Relaxed point defects in Cu2ZnGeSe4 (I-42m)

Each is one defect in a periodic cell, named by the atoms that it adds and removes. Nearby atoms may have rearranged, and its site needn't be the most stable one. Unless it was free, the lattice is the bulk crystal's, which may come from another functional.

Ge in place of one Zn atom (Cu12Ge7Se24Zn5, charge +2), relaxed in r2SCAN+rVV10:
48
Lattice="2.7756 -8.3267 -5.5715 2.7756 8.3267 -5.5715 8.3267 -2.7756 5.5715" pbc="T T T"
Cu 5.558 -2.775 -8.356
Cu 8.302 -0.027 -8.344
Cu 5.549 2.764 -8.349
Se 4.16 -4.187 -7.036
Se 6.878 -1.356 -6.983
Se 4.186 1.36 -7.002
Ge 2.781 -8.313 -5.568
Ge 5.59 -5.498 -5.63
Zn 8.305 -2.774 -5.572
Zn 8.308 2.772 -5.586
Ge 5.539 0.023 -5.543
Ge 11.05 0.043 -5.511
Ge 5.579 5.516 -5.501
Se 4.195 -6.911 -4.113
Se 6.909 -4.196 -4.11
Se 12.487 -4.174 -4.109
Se 4.182 -1.373 -4.125
Se 9.733 -1.384 -4.122
Se 6.932 1.367 -4.123
Se 4.172 4.172 -4.116
Cu 8.336 -5.554 -2.799
Cu 5.555 -2.771 -2.793
Cu 11.112 -2.769 -2.784
Cu 2.777 -0.013 -2.788
Cu 8.337 -0.01 -2.796
Cu 5.543 2.756 -2.802
Cu 8.339 5.529 -2.788
Se 6.97 -6.972 -1.461
Se 4.12 -4.113 -1.453
Se 9.67 -4.121 -1.46
Se 6.964 -1.412 -1.451
Se 9.694 1.412 -1.455
Se 9.682 -9.687 -1.448
Se 1.402 -1.412 -1.444
Se 4.138 1.403 -1.442
Se 6.946 4.13 -1.447
Ge 8.305 2.748 -0.058
Zn 11.088 -5.513 -0.021
Ge 8.325 -2.754 -0.013
Zn 5.576 -0.002 -0.002
Zn 11.087 -0.01 -0.002
Se 9.714 -6.947 1.448
Se 6.965 -4.14 1.414
Se 9.702 -1.424 1.44
Se 6.98 1.422 1.448
Se 4.156 -1.399 1.467
Cu 8.319 -5.543 2.765
Cu 8.325 -0.026 2.759

Zn in place of one Cu atom (Cu31Ge16Se64Zn17, charge +1), relaxed in r2SCAN+rVV10:
128
Lattice="11.1022 11.1022 0 -11.1022 11.1022 0 0 11.1022 11.1431" pbc="T T T"
Ge -2.773 8.325 0.008
Zn -5.545 11.104 0.006
Zn 0.006 11.104 0.004
Ge -2.774 13.874 0.005
Ge 2.776 13.866 0.004
Zn 5.547 16.65 0.001
Zn -0.002 16.651 0.003
Ge 2.776 19.418 0.005
Se -1.44 4.181 1.404
Se -4.146 6.966 1.442
Se 1.413 6.982 1.443
Se -6.967 9.695 1.438
Se -1.417 9.697 1.441
Se 4.133 9.692 1.444
Se -9.667 12.479 1.402
Se -4.14 12.517 1.443
Se 1.406 12.519 1.447
Se 6.946 12.519 1.449
Se -6.954 15.247 1.444
Se -1.416 15.242 1.44
Se 4.131 15.245 1.437
Se -4.143 18.069 1.45
Se 1.409 18.066 1.445
Se -1.424 20.778 1.443
Zn 0.002 2.779 2.786
Cu 2.795 5.565 2.762
Cu -5.551 8.329 2.786
Cu 0.004 8.342 2.786
Cu 5.552 8.329 2.789
Cu -2.769 11.106 2.787
Cu 2.778 11.105 2.783
Cu 8.314 11.094 2.763
Cu -5.539 13.878 2.789
Cu 0 13.879 2.788
Cu 5.538 13.881 2.787
Cu -2.768 16.653 2.783
Cu 2.779 16.652 2.786
Cu 8.318 16.672 2.809
Cu -0.001 19.417 2.787
Cu 2.79 22.19 2.808
Se -1.354 6.929 4.129
Se -4.181 9.746 4.125
Se 1.372 9.748 4.133
Se -6.893 12.463 4.133
Se -1.353 12.468 4.134
Se 4.194 12.466 4.132
Se -4.177 15.297 4.128
Se 1.369 15.295 4.128
Se 6.905 15.301 4.132
Se -6.907 18.019 4.135
Se -1.356 18.014 4.136
Se 4.197 18.018 4.129
Se -4.18 20.847 4.132
Se 1.371 20.833 4.124
Se -9.692 15.32 4.168
Se -1.395 23.548 4.175
Zn 2.775 8.33 5.569
Ge -0.002 11.096 5.572
Ge 5.548 11.096 5.57
Zn -2.774 13.873 5.569
Zn 2.774 13.879 5.568
Zn 8.278 13.915 5.604
Ge -5.546 16.645 5.57
Ge 0.004 16.645 5.571
Ge 5.544 16.66 5.581
Ge 11.066 16.667 5.596
Zn -2.774 19.422 5.569
Zn 2.785 19.419 5.574
Zn 8.318 19.436 5.574
Ge 0.04 22.174 5.597
Ge 5.559 22.188 5.58
Zn 2.823 24.943 5.606
Se -1.365 9.737 7.013
Se -4.193 12.467 7.01
Se 1.361 12.465 7.005
Se -6.916 15.3 7.024
Se -1.37 15.295 7.009
Se 4.183 15.294 7.011
Se -9.743 18.009 7.009
Se -4.194 18.02 7.01
Se 1.355 18.024 7.008
Se 6.912 18.021 7.011
Se -6.917 20.843 7.015
Se 4.179 20.845 7.015
Se -1.372 20.856 7.014
Se -4.198 23.564 7.019
Se 1.362 23.576 7.028
Se -1.374 26.391 7.034
Cu -2.778 11.095 8.348
Cu 0.006 13.88 8.338
Cu 2.779 16.664 8.347
Cu 2.776 11.102 8.351
Cu -5.541 13.88 8.358
Cu 5.549 13.877 8.359
Cu -2.775 16.655 8.351
Cu 8.318 16.658 8.37
Cu -11.095 19.427 8.356
Cu -5.545 19.431 8.356
Cu 0.003 19.437 8.352
Cu 5.555 19.432 8.354
Cu -2.777 22.206 8.368
Cu 2.782 22.204 8.37
Cu 0.004 24.981 8.375
Cu 2.776 27.758 8.368
Se -1.398 12.515 9.684
Se -4.12 15.244 9.706
Se 1.416 15.251 9.689
Se -6.955 18.074 9.701
Se -1.411 18.077 9.693
Se 4.149 18.068 9.699
Se -9.677 20.793 9.702
Se -4.133 20.793 9.708
Se 1.421 20.793 9.708
Se 6.971 20.796 9.705
Se -6.969 23.621 9.705
Se -1.408 23.62 9.709
Se 4.151 23.625 9.704
Se -4.136 26.342 9.709
Se 1.423 26.346 9.712
Se -1.405 29.175 9.704
Ge 2.799 13.915 11.121
Zn 0.033 16.702 11.115
Zn 5.562 16.664 11.141
Ge 2.789 19.428 11.138
Ge 8.316 19.414 11.139
Zn 5.543 22.193 11.141
Zn 11.062 22.158 11.118
Ge 8.307 24.935 11.121

Cu in place of one Zn atom (Cu33Ge16Se64Zn15, charge -1), relaxed in r2SCAN+rVV10:
128
Lattice="11.1022 11.1022 0 -11.1022 11.1022 0 0 11.1022 11.1431" pbc="T T T"
Ge 2.777 8.318 0.003
Zn 5.567 11.104 0.001
Cu 11.096 11.101 -0.001
Ge -8.353 13.847 0.039
Ge -2.776 13.871 0.001
Zn -5.553 16.648 0.001
Ge -2.758 19.443 0.038
Se -1.423 4.133 1.426
Se -4.144 6.967 1.441
Se 1.404 6.965 1.442
Se -6.976 9.686 1.426
Se -1.419 9.691 1.436
Se 4.135 9.693 1.438
Se -9.726 12.483 1.413
Se -4.147 12.516 1.441
Se 1.405 12.517 1.442
Se 6.968 12.525 1.43
Se -6.964 15.248 1.436
Se -1.416 15.245 1.436
Se 4.132 15.241 1.436
Se -4.154 18.06 1.437
Se 1.412 18.077 1.43
Se -1.385 20.824 1.401
Cu 0.011 2.76 2.757
Cu -2.77 5.546 2.773
Cu -5.558 8.33 2.776
Cu -0.002 8.326 2.789
Cu -8.337 11.113 2.759
Cu -2.775 11.102 2.786
Cu 2.78 11.104 2.787
Cu 8.345 11.088 2.753
Cu -5.557 13.877 2.787
Cu -0.001 13.882 2.789
Cu 5.557 13.877 2.776
Cu -8.326 16.65 2.785
Cu -2.776 16.654 2.783
Cu 2.777 16.66 2.774
Cu -5.55 19.428 2.787
Cu -0.02 19.439 2.757
Se -1.359 6.911 4.133
Se -4.186 9.741 4.131
Se 1.369 9.743 4.134
Se -6.914 12.459 4.126
Se -1.357 12.467 4.135
Se 4.2 12.469 4.133
Se -9.742 15.285 4.118
Se -4.182 15.29 4.134
Se 1.372 15.298 4.131
Se 6.92 15.295 4.125
Se -6.911 18.02 4.137
Se -1.352 18.024 4.121
Se 4.194 18.019 4.13
Se 1.365 20.844 4.114
Se -4.171 20.853 4.113
Se -1.357 23.568 4.12
Zn -2.768 8.33 5.574
Ge -5.552 11.103 5.571
Ge 0 11.097 5.582
Zn -8.33 13.876 5.56
Zn -2.774 13.876 5.58
Zn 2.771 13.868 5.574
Ge -11.092 16.647 5.572
Ge -5.551 16.648 5.571
Ge -0.011 16.645 5.571
Ge 5.55 16.647 5.572
Zn -8.326 19.427 5.583
Zn -2.779 19.426 5.557
Zn 2.766 19.432 5.562
Ge -5.552 22.182 5.571
Ge -0.003 22.195 5.557
Zn -2.773 24.971 5.565
Se -1.371 9.746 7.023
Se -4.192 12.464 7.013
Se 1.356 12.467 7.02
Se -6.927 15.292 7.005
Se -1.362 15.283 7.023
Se 4.18 15.293 7.015
Se -9.754 18.029 7.02
Se -4.192 18.021 7.004
Se 1.359 18.013 7.006
Se 6.909 18.021 7.01
Se -1.372 20.842 7.006
Se 4.183 20.841 7.008
Se -6.935 20.854 7.027
Se -4.199 23.57 7.006
Se 1.355 23.567 7.002
Se -1.374 26.398 7.008
Cu -5.553 19.43 8.349
Cu 0.004 19.428 8.347
Cu 0.001 24.982 8.347
Cu -2.77 11.12 8.377
Cu -5.549 13.881 8.35
Cu -0.01 13.862 8.381
Cu 5.547 13.875 8.36
Cu -2.777 16.65 8.353
Cu 2.771 16.647 8.365
Cu -8.33 16.657 8.353
Cu 8.328 16.66 8.363
Cu -11.087 19.447 8.378
Cu 5.559 19.434 8.36
Cu -8.346 22.193 8.388
Cu -2.779 22.205 8.35
Cu 2.775 22.205 8.351
Se -1.381 12.486 9.726
Se -4.141 15.25 9.703
Se 1.422 15.235 9.714
Se -6.953 18.063 9.701
Se -1.406 18.069 9.697
Se 4.143 18.071 9.698
Se -9.721 20.826 9.74
Se -4.134 20.794 9.701
Se 1.42 20.793 9.703
Se 6.975 20.789 9.712
Se -6.968 23.628 9.71
Se -1.407 23.62 9.698
Se 4.144 23.62 9.698
Se -4.13 26.342 9.702
Se 1.416 26.346 9.702
Se -1.415 29.183 9.708
Ge -2.752 13.849 11.101
Zn -0.002 16.638 11.141
Zn -5.553 16.652 11.137
Ge -8.35 19.444 11.103
Ge -2.777 19.42 11.138
Zn -5.567 22.203 11.138
Zn 0 22.202 11.141
Ge 2.775 24.973 11.14
Zn -0.002 27.772 11.139
